Relaxed structures: Sn2OFBr

In Sn2OFBr, a fraction x of the Br atoms was replaced by I. Every composition used one cell of 10 atoms with 2 of these sites, and the atoms and the lattice relaxed.

Sn4O2F2IBr (Cmm2), relaxed in PBEsol:
{"group": "Cmm2", "cell": {"a": 5.695, "b": 12.643, "c": 5.74}, "sites": [["Br", "2b", 0, 0.5, 0.2236], ["F", "4c", 0.25, 0.25, 0.4974], ["I", "2a", 0, 0, 0.7512], ["O", "4c", 0.25, 0.25, 0.0047], ["Sn", "4e", 0, 0.1525, 0.2218], ["Sn", "4e", 0, 0.3477, 0.7888]]}

Sn2OFI (Cmme), relaxed in PBEsol:
{"group": "Cmme", "cell": {"a": 5.734, "b": 12.967, "c": 5.767}, "sites": [["F", "4b", 0.25, 0, 0.5], ["I", "4g", 0, 0.25, 0.2436], ["O", "4a", 0.25, 0, 0], ["Sn", "8m", 0, 0.0944, 0.7833]]}
